Relaxed structures from a DFT study of a Si vacancy near the interface of Si3N4 on Si(001)

They can include metastable forms and reference structures, such as a clean host or a free molecule. Learned potentials proposed many of the starting structures, and made any amorphous part.

A periodic cell (H18N72Si162, charge -1, net moment 1 μB), relaxed in r2SCAN:
252
Lattice="11.5491 0 0 0 11.5491 0 0.5542 0.4135 28.1478" pbc="T T T"
N 6.846 3.629 0.005
N 11.427 5.05 0.113
Si 6.679 9 0.113
N 6.579 10.687 0.129
Si 9.781 1.008 0.368
N 4.036 3.966 0.485
N 4.152 0.203 0.595
Si 10.003 8.424 0.729
Si 9.957 4.696 1.006
Si 2.481 3.51 1.184
Si 5.648 3.859 1.222
Si 2.869 7.761 1.323
Si 2.556 11.536 1.31
Si 5.654 11.423 1.436
Si 5.276 7.897 1.585
Si 9.918 2.496 2.256
Si 2.142 5.709 2.34
Si 9.805 6.544 2.434
Si 5.92 5.855 2.527
Si 5.991 1.953 2.563
Si 2.191 9.632 2.614
Si 2.288 1.841 2.737
Si 5.85 9.708 2.991
Si 8.014 2.174 3.75
Si 0.215 6.076 3.722
Si 8.106 9.819 3.745
Si 0.195 2.142 3.776
Si 7.902 6.104 3.803
Si 0.135 9.795 3.804
Si 3.988 5.8 3.891
Si 4.168 1.958 4.076
Si 3.912 9.742 4.209
Si 7.94 0.181 5.136
Si 0.19 4.106 5.106
Si 7.945 4.108 5.122
Si 0.153 0.186 5.16
Si 0.215 7.911 5.205
Si 7.867 7.985 5.212
Si 4.069 3.955 5.309
Si 3.982 7.72 5.331
Si 4.029 0.124 5.489
Si 9.841 4.064 6.522
Si 6.064 0.174 6.638
Si 9.81 0.176 6.579
Si 2.077 4.03 6.561
Si 6.04 4.047 6.57
Si 2.067 7.833 6.649
Si 5.97 7.851 6.599
Si 9.811 7.86 6.552
Si 2.018 0.199 6.661
Si 9.824 2.142 7.904
Si 9.822 5.955 7.939
Si 9.819 9.77 7.945
Si 2.054 2.143 7.973
Si 6.004 2.133 7.952
Si 2.08 5.917 7.977
Si 5.988 5.945 7.963
Si 2.081 9.774 7.974
Si 5.987 9.766 7.967
Si 4.031 2.145 9.275
Si 7.923 2.146 9.308
Si 11.7 2.147 9.338
Si 4.033 5.946 9.296
Si 7.901 5.945 9.32
Si 11.724 5.93 9.338
Si 7.898 9.741 9.337
Si 11.727 9.747 9.348
Si 4.035 9.782 9.301
Si 4.029 0.187 10.592
Si 7.902 0.183 10.601
Si 11.726 0.176 10.623
Si 4.018 4.054 10.677
Si 7.891 4.058 10.715
Si 11.726 4.054 10.737
Si 4.025 7.846 10.693
Si 7.883 7.82 10.74
Si 11.737 7.817 10.744
Si 5.96 0.221 11.921
Si 2.113 0.203 11.953
Si 5.926 4.073 12.046
Si 9.808 11.669 11.964
Si 2.125 4.069 12.09
Si 9.808 4.062 12.09
Si 2.13 7.827 12.118
Si 5.925 7.825 12.098
Si 9.807 7.779 12.109
Si 5.889 2.118 13.318
Si 9.813 2.052 13.27
Si 2.082 9.852 13.325
Si 5.98 9.867 13.275
Si 2.152 2.097 13.354
Si 9.804 9.755 13.352
Si 2.15 5.921 13.596
Si 5.886 5.905 13.558
Si 9.811 5.908 13.593
Si 7.86 2.01 14.532
Si 11.735 2.016 14.595
Si 4.051 10.016 14.573
Si 7.867 9.732 14.671
Si 11.717 9.773 14.71
Si 4.03 2.18 14.795
Si 7.816 5.833 14.917
Si 11.773 5.912 14.986
Si 4.03 5.915 15.116
Si 7.851 11.708 15.924
Si 4.12 8.213 15.972
Si 11.65 11.717 16.02
Si 4.013 0.269 16.136
Si 7.87 3.73 16.082
Si 11.723 3.778 16.106
Si 7.773 7.857 16.136
Si 11.848 7.969 16.239
Si 3.997 3.785 16.58
H 9.623 9.778 17.117
Si 9.688 0.667 17.277
Si 9.8 3.14 17.286
Si 9.746 8.289 17.291
Si 2.361 8.671 17.402
Si 6.032 11.682 17.394
Si 1.99 11.774 17.414
Si 5.91 8.512 17.459
Si 6.175 3.195 17.648
Si 1.806 3.282 17.748
N 6.077 10.111 18.18
N 2.105 10.235 18.272
N 6.286 1.528 18.466
N 1.622 1.616 18.507
N 2.776 7.406 18.536
N 5.658 7.343 18.72
H 6.396 6.651 18.805
N 9.807 3.968 18.884
N 6.653 4.309 18.95
H 11.586 7.145 18.888
H 6.815 10.075 18.896
N 1.337 4.495 18.955
N 4.019 5.069 19.435
Si 4.186 6.8 19.394
Si 9.917 11.145 19.391
Si 1.357 7.302 19.526
N 11.118 9.878 19.45
Si 9.803 8.702 19.593
Si 8.227 4.039 19.681
Si 11.331 4.221 19.777
Si 1.233 10.133 19.805
Si 0.77 1.341 20.079
N 8.717 10.066 20.073
N 10.651 0.856 20.229
Si 6.408 1.665 20.23
Si 5.37 4.275 20.19
Si 2.476 4.866 20.273
H 10.033 1.639 20.41
N 1.635 8.705 20.527
N 7.815 2.601 20.635
N 5.09 2.681 20.698
N 0.499 2.902 20.681
N 1.757 6.312 20.81
N 1.567 11.506 20.85
H 3.945 10.266 20.92
N 9.265 7.75 20.955
N 8.394 5.03 21.083
H 6.079 8.64 21.051
N 4.176 7.147 21.167
N 10.952 5.048 21.279
N 5.97 0.544 21.515
Si 2.601 7.708 21.501
H 6.521 5.765 21.604
Si 8.317 9.222 21.56
N 5.784 5.074 21.667
Si 9.591 6.145 21.671
N 6.593 9.216 21.717
N 3.091 4.351 21.825
N 3.955 10.395 21.934
Si 8.293 3.582 22.011
Si 11.245 3.463 22.07
Si 4.86 1.78 22.161
Si 4.291 5.682 22.222
Si 5.676 10.558 22.308
Si 2.612 11.461 22.306
N 3.148 1.561 22.381
N 9.775 2.767 22.407
H 11.59 8.717 22.383
Si 2.492 3.092 22.858
N 11.293 7.944 22.968
H 11.14 11.398 22.982
N 2.43 8.072 23.075
N 0.811 2.989 23.241
N 8.958 9.576 23.16
N 9.267 6.43 23.386
N 7.99 3.825 23.724
N 5.412 2.032 23.818
Si 9.803 8.111 23.766
N 8.206 0.96 23.865
Si 9.092 2.428 23.936
N 4.228 5.925 23.924
Si 1.101 7.415 23.855
N 2.073 10.822 23.9
N 1.368 5.773 24.045
N 6.042 10.812 24.007
N 10.899 11.445 23.97
H 4.462 7.91 24.237
Si 9.202 11.078 24.182
Si 2.672 9.213 24.313
Si 6.559 0.877 24.434
N 3.058 3.514 24.4
H 0.601 5.252 24.456
Si 8.394 5.356 24.477
N 4.311 8.804 24.696
Si 2.819 5.199 24.754
Si 11.989 2.689 24.873
N 7.044 6.314 24.899
Si 5.504 5.637 25.041
Si 0.769 11.414 24.997
N 10.268 2.535 25.105
Si 4.447 2.788 25.097
N 1.394 8.405 25.236
Si 5.557 9.763 25.311
N 10.05 8.434 25.445
N 1.227 1.421 25.651
N 5.228 4.135 25.807
N 8.774 10.87 25.85
N 11.994 4.076 25.887
N 9.145 4.938 26.013
N 6.506 1.002 26.168
Si 10.348 3.795 26.234
N 3.885 1.735 26.349
Si 11.679 8.809 26.286
N 6.998 8.865 26.291
Si 8.837 9.251 26.326
N 11.893 10.537 26.422
N 2.817 5.355 26.488
Si 6.782 7.111 26.458
N 4.709 10.569 26.525
N 5.215 6.52 26.589
Si 7.935 0.417 26.986
Si 4.991 0.618 27.017
Si 2.28 1.744 27.023
H 4.046 9.996 27.032
Si 4.439 5.077 27.087
Si 1.417 4.604 27.182
H 10.372 3.358 27.647
Si 8.609 5.152 27.691
N 7.843 6.663 27.687
N 8.881 1.502 27.783
N 11.576 8.111 27.782
H 7.696 3.065 28.03
N 2.055 3.226 27.979
H 8.472 7.391 28.023
H 3.049 8.367 28.041
Si 11.912 11.218 28.043
N 1.992 0.421 28.123
H 11.948 6.509 28.069
N 8.96 9.104 28.051

A periodic cell (H18N72Si162, charge -1, net moment 1 μB), relaxed in r2SCAN:
252
Lattice="11.5491 0 0 0 11.5491 0 0.5542 0.4135 28.1478" pbc="T T T"
N 6.849 3.658 0.002
Si 11.373 10.898 0.006
N 1.43 0.078 0.056
N 11.425 5.151 0.061
N 8.356 8.77 0.058
Si 6.578 9.02 0.061
N 6.538 10.714 0.131
Si 9.768 1.106 0.34
N 4.035 3.974 0.484
N 4.157 0.284 0.591
Si 9.959 4.771 0.975
Si 2.481 3.535 1.19
Si 5.647 3.868 1.213
Si 2.596 0.031 1.341
Si 2.852 7.741 1.271
N 10.815 9.94 1.424
Si 5.638 11.457 1.432
Si 5.229 7.862 1.523
Si 9.383 8.893 1.543
Si 9.954 2.582 2.218
Si 2.113 5.718 2.327
Si 9.768 6.569 2.438
Si 5.902 5.849 2.513
Si 6.003 1.969 2.554
Si 2.258 9.627 2.556
Si 2.304 1.877 2.753
Si 5.741 9.68 2.916
Si 11.573 9.834 3.256
Si 8.006 9.677 3.574
Si 8.049 2.178 3.687
Si 0.195 6.091 3.711
Si 0.199 2.171 3.754
Si 7.891 6.017 3.776
Si 3.968 5.797 3.868
Si 4.189 1.97 4.073
Si 3.881 9.719 4.223
Si 0.13 0.098 4.94
Si 8.009 0.127 4.977
Si 0.203 8.045 5.015
Si 0.196 4.123 5.088
Si 7.948 4.059 5.117
Si 7.885 7.906 5.154
Si 4.071 3.96 5.298
Si 3.969 7.694 5.323
Si 4.033 0.119 5.458
Si 6.107 0.119 6.534
Si 9.851 0.125 6.46
Si 1.974 0.163 6.542
Si 2.074 4.025 6.541
Si 6.045 4.028 6.549
Si 9.853 4.053 6.497
Si 5.977 7.84 6.549
Si 9.856 7.872 6.455
Si 2.008 7.837 6.563
Si 9.839 2.097 7.825
Si 2.039 2.1 7.897
Si 6.031 2.082 7.882
Si 2.075 5.932 7.926
Si 6.011 5.937 7.927
Si 9.84 5.97 7.877
Si 2.075 9.765 7.904
Si 6.005 9.751 7.919
Si 9.827 9.757 7.879
Si 4.035 2.098 9.196
Si 4.036 5.945 9.242
Si 4.034 9.773 9.24
Si 7.943 2.115 9.251
Si 11.702 2.116 9.285
Si 7.926 5.946 9.278
Si 11.729 5.926 9.298
Si 0.182 9.739 9.297
Si 7.914 9.73 9.291
Si 4.033 0.167 10.553
Si 7.911 0.166 10.567
Si 11.728 0.158 10.589
Si 4.029 4.029 10.603
Si 4.031 7.841 10.649
Si 7.908 4.04 10.659
Si 11.728 4.036 10.684
Si 7.895 7.815 10.708
Si 11.741 7.813 10.706
Si 2.118 0.189 11.922
Si 5.965 0.207 11.889
Si 9.814 11.658 11.941
Si 2.135 4.052 12.035
Si 5.934 4.056 11.992
Si 9.817 4.047 12.052
Si 2.136 7.823 12.082
Si 5.931 7.821 12.062
Si 9.816 7.776 12.083
Si 9.821 2.044 13.248
Si 2.158 2.089 13.322
Si 5.897 2.11 13.287
Si 9.808 9.747 13.337
Si 2.088 9.842 13.306
Si 5.984 9.857 13.255
Si 5.893 5.892 13.517
Si 2.155 5.908 13.555
Si 9.817 5.897 13.562
Si 7.866 2.007 14.513
Si 11.743 2.013 14.579
Si 4.055 10.008 14.56
Si 7.87 9.726 14.66
Si 11.722 9.769 14.698
Si 4.035 2.173 14.772
Si 7.819 5.826 14.892
Si 11.781 5.904 14.962
Si 4.035 5.908 15.085
Si 7.855 11.708 15.911
Si 4.118 8.206 15.965
Si 11.657 11.715 16.012
Si 4.016 0.266 16.123
Si 7.874 3.726 16.07
Si 11.73 3.773 16.097
Si 7.776 7.848 16.128
Si 11.848 7.964 16.229
Si 4.001 3.781 16.563
H 9.62 9.769 17.116
Si 9.691 0.662 17.272
Si 9.804 3.139 17.284
Si 9.746 8.281 17.299
Si 2.359 8.67 17.404
Si 6.037 11.685 17.385
Si 1.993 11.772 17.416
Si 5.909 8.507 17.454
Si 6.18 3.196 17.645
Si 1.81 3.281 17.75
N 6.084 10.111 18.165
N 2.106 10.236 18.279
N 6.286 1.528 18.465
N 1.629 1.614 18.51
N 2.772 7.413 18.545
N 5.652 7.358 18.735
H 6.394 6.671 18.833
N 9.812 3.964 18.886
N 6.656 4.31 18.95
H 11.588 7.157 18.896
H 6.816 10.073 18.887
N 1.339 4.491 18.962
N 4.019 5.081 19.445
Si 4.179 6.815 19.412
N 11.125 9.877 19.45
Si 9.921 11.142 19.395
Si 1.356 7.311 19.541
Si 9.808 8.702 19.612
Si 8.231 4.04 19.685
Si 11.335 4.218 19.788
Si 1.237 10.136 19.82
Si 0.78 1.34 20.089
N 8.729 10.068 20.098
N 10.659 0.861 20.215
Si 6.408 1.668 20.234
Si 5.372 4.283 20.192
Si 2.475 4.872 20.281
H 10.04 1.643 20.399
N 1.635 8.709 20.546
N 7.818 2.602 20.638
N 5.091 2.688 20.701
N 0.508 2.9 20.694
N 1.746 6.313 20.821
N 1.571 11.507 20.871
N 9.284 7.755 20.98
H 6.112 8.68 21.037
H 3.926 10.247 20.971
N 8.401 5.028 21.09
N 4.157 7.158 21.187
N 10.954 5.04 21.294
N 5.971 0.552 21.526
Si 2.576 7.707 21.538
H 6.529 5.77 21.608
Si 8.34 9.231 21.601
N 5.785 5.085 21.667
Si 9.596 6.146 21.69
N 6.608 9.228 21.739
N 3.092 4.362 21.836
Si 8.3 3.578 22.016
N 3.957 10.409 21.979
Si 11.247 3.455 22.082
Si 4.859 1.789 22.166
Si 4.296 5.695 22.228
Si 5.683 10.566 22.328
Si 2.608 11.473 22.348
N 3.149 1.573 22.395
N 9.777 2.755 22.417
H 11.55 8.779 22.512
Si 2.493 3.103 22.868
N 11.278 7.981 23.073
N 2.418 8.101 23.109
H 11.186 11.289 23.107
N 8.959 9.576 23.21
N 0.814 2.985 23.259
N 9.27 6.418 23.399
N 7.992 3.82 23.731
N 5.412 2.043 23.826
N 8.223 0.949 23.906
Si 9.095 2.422 23.949
N 4.239 5.94 23.931
Si 1.099 7.471 23.941
Si 9.778 8.099 23.87
N 2.085 10.845 23.959
N 6.053 10.825 24.028
N 1.37 5.817 24.075
N 10.912 11.388 24.081
H 4.495 7.935 24.237
Si 9.205 11.054 24.246
Si 2.697 9.236 24.347
Si 6.565 0.892 24.442
N 3.053 3.533 24.411
H 0.6 5.268 24.435
Si 8.396 5.355 24.481
N 4.339 8.815 24.718
Si 2.825 5.224 24.754
Si 11.997 2.675 24.892
N 7.058 6.332 24.914
N 10.274 2.535 25.116
Si 4.444 2.808 25.102
Si 5.515 5.657 25.051
Si 0.775 11.36 25.116
N 1.44 8.465 25.306
Si 5.565 9.789 25.337
N 9.969 8.343 25.549
N 1.198 1.409 25.723
N 5.236 4.15 25.809
N 12.003 4.08 25.891
N 8.793 10.876 25.925
N 9.142 4.928 26.019
N 6.502 1.024 26.172
Si 10.357 3.801 26.233
N 3.87 1.767 26.363
N 6.994 8.899 26.363
Si 8.915 9.266 26.448
N 2.832 5.381 26.488
Si 6.803 7.135 26.47
N 4.698 10.602 26.539
N 5.237 6.532 26.605
Si 11.862 8.702 26.614
N 11.944 10.499 26.599
Si 7.924 0.439 27.007
Si 4.988 0.656 27.02
H 4.016 10.038 27.029
Si 2.272 1.78 27.061
Si 4.451 5.091 27.09
Si 1.426 4.647 27.167
H 10.431 3.337 27.652
Si 8.612 5.176 27.684
N 7.875 6.698 27.697
N 8.84 1.544 27.812
H 7.699 3.093 28.015
N 2.033 3.276 27.999
H 11.996 6.582 28.014
H 2.998 8.331 27.992
H 8.488 7.418 28.076

A periodic cell (H18N72Si162), relaxed in r2SCAN:
252
Lattice="11.5491 0 0 0 11.5491 0 0.5542 0.4135 28.1478" pbc="T T T"
N 1.45 0.071 0.076
N 11.43 5.141 0.063
N 8.384 8.772 0.077
Si 6.596 9.018 0.062
N 6.558 10.71 0.134
Si 11.408 10.866 0.064
Si 9.773 1.067 0.388
N 4.042 3.966 0.48
N 4.186 0.31 0.588
Si 9.956 4.752 0.949
Si 2.489 3.528 1.18
Si 5.65 3.859 1.205
Si 2.876 7.723 1.237
Si 2.635 0.05 1.342
Si 5.662 11.464 1.427
Si 5.248 7.849 1.513
N 10.88 9.875 1.544
Si 9.397 8.851 1.562
Si 9.948 2.59 2.214
Si 2.119 5.71 2.301
Si 9.748 6.524 2.431
Si 5.901 5.838 2.507
Si 2.374 9.624 2.528
Si 6.012 1.971 2.554
Si 2.317 1.885 2.756
Si 5.753 9.674 2.898
Si 0.181 9.866 3.229
Si 7.988 9.675 3.583
Si 0.202 2.196 3.727
Si 8.049 2.181 3.69
Si 0.186 6.054 3.665
Si 7.876 6.007 3.783
Si 3.964 5.794 3.856
Si 4.199 1.978 4.073
Si 3.932 9.722 4.24
Si 0.111 0.147 4.92
Si 0.14 8.01 4.934
Si 7.998 0.134 4.976
Si 0.186 4.123 5.085
Si 7.937 4.057 5.123
Si 7.853 7.9 5.153
Si 4.067 3.967 5.295
Si 3.965 7.689 5.311
Si 4.037 0.131 5.457
Si 9.826 7.882 6.439
Si 6.103 0.125 6.54
Si 9.838 0.132 6.453
Si 1.969 0.168 6.525
Si 2.065 4.038 6.527
Si 9.843 4.059 6.494
Si 1.98 7.891 6.502
Si 6.035 4.032 6.552
Si 5.958 7.838 6.559
Si 9.828 2.104 7.822
Si 2.019 2.111 7.881
Si 6.021 2.088 7.883
Si 5.997 5.939 7.931
Si 2.032 5.968 7.881
Si 9.83 5.976 7.869
Si 2.056 9.782 7.893
Si 5.995 9.755 7.918
Si 9.821 9.764 7.87
Si 4.016 2.102 9.184
Si 7.933 2.121 9.249
Si 4.003 5.971 9.214
Si 4.02 9.781 9.231
Si 11.69 2.122 9.28
Si 11.714 5.94 9.29
Si 7.915 5.957 9.274
Si 7.906 9.736 9.286
Si 11.719 9.745 9.293
Si 4.017 0.175 10.547
Si 7.903 0.172 10.564
Si 11.718 0.164 10.586
Si 3.998 4.046 10.579
Si 4.016 7.851 10.642
Si 7.9 4.049 10.653
Si 11.717 4.045 10.675
Si 7.887 7.823 10.705
Si 11.73 7.821 10.704
Si 2.106 0.195 11.921
Si 5.952 0.213 11.881
Si 9.805 11.664 11.939
Si 2.121 4.06 12.031
Si 5.913 4.07 11.971
Si 9.808 4.055 12.047
Si 2.124 7.831 12.08
Si 5.919 7.829 12.054
Si 9.806 7.783 12.082
Si 9.813 2.052 13.245
Si 5.973 9.864 13.25
Si 2.147 2.096 13.319
Si 5.884 2.122 13.274
Si 2.077 9.849 13.305
Si 9.8 9.754 13.337
Si 5.881 5.899 13.509
Si 2.145 5.915 13.552
Si 9.809 5.903 13.56
Si 7.854 2.018 14.505
Si 11.735 2.018 14.579
Si 4.045 10.012 14.559
Si 7.859 9.732 14.656
Si 11.713 9.773 14.7
Si 4.027 2.179 14.767
Si 7.809 5.831 14.886
Si 11.773 5.909 14.962
Si 4.026 5.914 15.082
Si 7.847 11.717 15.904
Si 4.11 8.21 15.964
Si 11.65 11.719 16.013
Si 4.009 0.271 16.12
Si 7.87 3.732 16.069
Si 11.726 3.778 16.098
Si 7.769 7.853 16.124
Si 11.841 7.968 16.232
Si 3.997 3.785 16.562
H 9.614 9.771 17.116
Si 9.683 0.665 17.271
Si 9.801 3.143 17.284
Si 9.738 8.283 17.3
Si 2.354 8.672 17.408
Si 6.031 11.689 17.383
Si 1.988 11.774 17.418
Si 5.904 8.511 17.452
Si 6.177 3.2 17.646
Si 1.808 3.284 17.753
N 6.081 10.115 18.16
N 2.103 10.239 18.282
N 6.283 1.531 18.464
N 1.629 1.616 18.512
N 2.768 7.416 18.55
N 5.648 7.361 18.732
H 6.389 6.671 18.825
N 9.812 3.965 18.888
H 11.586 7.16 18.904
H 6.809 10.077 18.886
N 6.655 4.311 18.951
N 1.338 4.494 18.964
N 4.017 5.082 19.449
Si 4.177 6.817 19.413
Si 9.92 11.143 19.398
Si 1.355 7.314 19.549
N 11.124 9.878 19.453
Si 9.808 8.703 19.616
Si 8.23 4.042 19.686
Si 11.335 4.218 19.791
Si 1.236 10.137 19.825
Si 0.782 1.34 20.092
N 8.73 10.068 20.108
N 10.661 0.864 20.212
Si 6.408 1.667 20.233
Si 5.371 4.283 20.194
Si 2.474 4.873 20.285
H 10.042 1.646 20.393
N 7.817 2.602 20.638
N 1.635 8.711 20.555
N 5.091 2.687 20.704
N 0.512 2.9 20.698
N 1.747 6.315 20.829
N 1.572 11.508 20.88
N 9.287 7.755 20.987
H 3.916 10.228 20.992
N 8.402 5.028 21.094
H 6.113 8.672 21.051
N 4.16 7.16 21.19
N 10.956 5.038 21.3
N 5.972 0.549 21.528
Si 2.579 7.708 21.544
H 6.529 5.77 21.607
Si 8.341 9.227 21.606
N 5.787 5.084 21.671
Si 9.599 6.144 21.692
N 6.609 9.224 21.749
N 3.092 4.362 21.841
Si 8.302 3.575 22.016
N 3.955 10.406 21.997
Si 11.25 3.451 22.085
Si 4.861 1.786 22.166
Si 4.298 5.695 22.228
Si 5.684 10.565 22.33
N 3.152 1.57 22.404
N 9.779 2.751 22.418
Si 2.607 11.472 22.359
H 11.558 8.769 22.5
Si 2.494 3.1 22.869
N 11.285 7.979 23.074
N 2.424 8.101 23.119
H 11.208 11.255 23.139
N 8.961 9.568 23.223
N 0.816 2.974 23.264
N 9.277 6.418 23.406
N 7.995 3.816 23.733
N 5.417 2.04 23.828
N 8.231 0.941 23.91
Si 9.1 2.419 23.947
N 4.242 5.939 23.934
Si 1.102 7.468 23.943
Si 9.79 8.096 23.873
N 2.087 10.844 23.984
N 6.058 10.824 24.033
N 1.373 5.815 24.08
N 10.919 11.367 24.108
Si 9.209 11.046 24.249
H 4.496 7.937 24.251
Si 6.572 0.892 24.441
N 3.053 3.529 24.415
H 0.6 5.26 24.423
Si 2.697 9.233 24.359
Si 8.401 5.351 24.477
N 4.339 8.813 24.74
Si 2.828 5.221 24.753
Si 12 2.662 24.895
N 7.065 6.329 24.919
Si 5.52 5.655 25.049
N 10.276 2.525 25.119
Si 4.447 2.806 25.098
Si 0.775 11.344 25.148
N 1.432 8.462 25.316
Si 5.57 9.792 25.339
N 10.001 8.346 25.561
N 1.186 1.398 25.751
N 5.241 4.147 25.809
N 12.008 4.071 25.891
N 8.804 10.869 25.933
N 9.148 4.924 26.015
N 6.519 1.028 26.175
Si 10.363 3.795 26.229
N 3.873 1.762 26.361
N 7.019 8.893 26.376
N 2.837 5.376 26.492
Si 6.812 7.129 26.473
Si 8.932 9.261 26.456
N 5.245 6.53 26.611
Si 11.841 8.679 26.614
N 4.725 10.601 26.558
N 11.943 10.48 26.651
Si 7.937 0.431 27.003
Si 5.004 0.664 27.015
H 4.02 10.047 27.027
Si 2.279 1.772 27.065
Si 4.457 5.088 27.085
Si 1.431 4.639 27.163
H 10.426 3.337 27.648
Si 8.614 5.165 27.672
N 7.882 6.69 27.705
N 8.867 1.518 27.827
H 7.699 3.084 28.007
N 2.036 3.267 28.001
H 11.997 6.573 28.014
H 3.007 8.342 27.969
N 7.408 4.061 28.144
H 8.506 7.403 28.077
